Relaxed structures: amorphous Si80La20 oxide

A learned potential made each cell by melting and quenching, and DFT then relaxed it at 0 K.

A cell of the glass, with its volume free (La6O63Si27), relaxed in r2SCAN+rVV10:
96
Lattice="11.5003 0 0 0 11.5003 0 0 0 11.5003" pbc="T T T"
Si 4.573 0.659 0.168
Si 2.129 2.34 0.244
O 3.688 2.002 0.279
O 3.541 10.958 0.51
O 2.686 8.452 0.615
Si 3.998 9.396 0.617
O 5.454 6.481 0.801
O 0.193 8.03 0.939
O 10.818 3.998 1.117
O 3.545 4.726 1.112
O 7.798 4.592 1.25
Si 10.919 9.502 1.152
O 5.733 0.735 1.328
La 9.853 6.293 1.271
O 9.451 8.929 1.394
O 1.536 2.658 1.703
Si 4.625 5.616 1.928
O 4.951 9.172 1.863
Si 0.018 3.008 2.196
La 7.14 8.954 2.227
O 0.002 10.464 2.319
O 10.742 1.58 2.386
O 7.176 2.455 2.566
Si 7.139 4.054 2.645
O 5.635 4.657 2.738
Si 6.191 1.206 2.815
O 8.125 6.861 2.841
O 3.818 6.606 2.902
Si 10.978 0.205 3.241
O 7.076 11.451 3.336
O 0.15 3.764 3.619
O 1.229 6.226 3.638
O 9.573 11.189 3.823
O 5.068 1.636 3.858
O 8.033 4.504 3.896
O 10.212 5.934 3.863
Si 2.784 6.335 4.121
Si 8.57 6.03 4.185
O 0.588 0.517 4.345
Si 0.117 5.222 4.309
Si 8.13 10.929 4.499
O 7.7 9.38 4.6
O 3.121 4.874 4.734
O 2.804 1.723 5.03
O 3.008 7.477 5.231
Si 4.398 1.761 5.351
Si 1.38 1.216 5.561
O 8.172 6.551 5.606
O 8.053 0.197 5.903
O 0.285 5.058 5.893
O 4.697 3.249 6.009
O 0.558 2.454 6.186
Si 3.678 4.486 6.219
O 4.862 0.607 6.33
O 1.618 0.091 6.729
Si 3.698 7.385 6.72
O 4.352 5.86 6.816
La 7.252 8.273 6.764
O 10.537 11.431 6.76
Si 0.795 3.882 6.933
O 4.812 8.523 6.916
O 2.41 4.075 7.148
Si 8.97 11.219 7.197
O 8.816 9.639 7.416
Si 0.358 10.923 7.534
O 0.508 9.308 7.62
O 2.485 7.496 7.796
La 4.527 10.821 8.142
O 11.499 3.938 8.307
O 8.525 0.633 8.432
Si 1.714 8.708 8.555
O 6.506 9.7 8.844
O 2.664 9.931 8.907
O 0.276 0.049 9.018
O 6.296 7.272 9.92
O 1.072 8.078 9.917
La 10.556 3.335 10.209
Si 6.254 8.915 10.219
O 5.333 0.524 10.26
O 3.936 5.74 10.261
La 7.786 0.421 10.449
O 6.366 4.755 10.515
Si 11.483 0.227 10.575
O 8.153 2.831 10.687
O 9.085 5.284 10.74
Si 5.485 6.094 10.692
O 4.702 9.07 10.68
O 10.136 1.059 10.821
O 2.021 3.69 10.785
O 1.197 1.22 11.058
Si 7.81 4.325 11.114
Si 2.782 5.068 11.22
O 11.318 10.284 11.282
Si 1.451 7.729 11.428
O 7.231 9.511 11.351
O 1.571 6.108 11.486
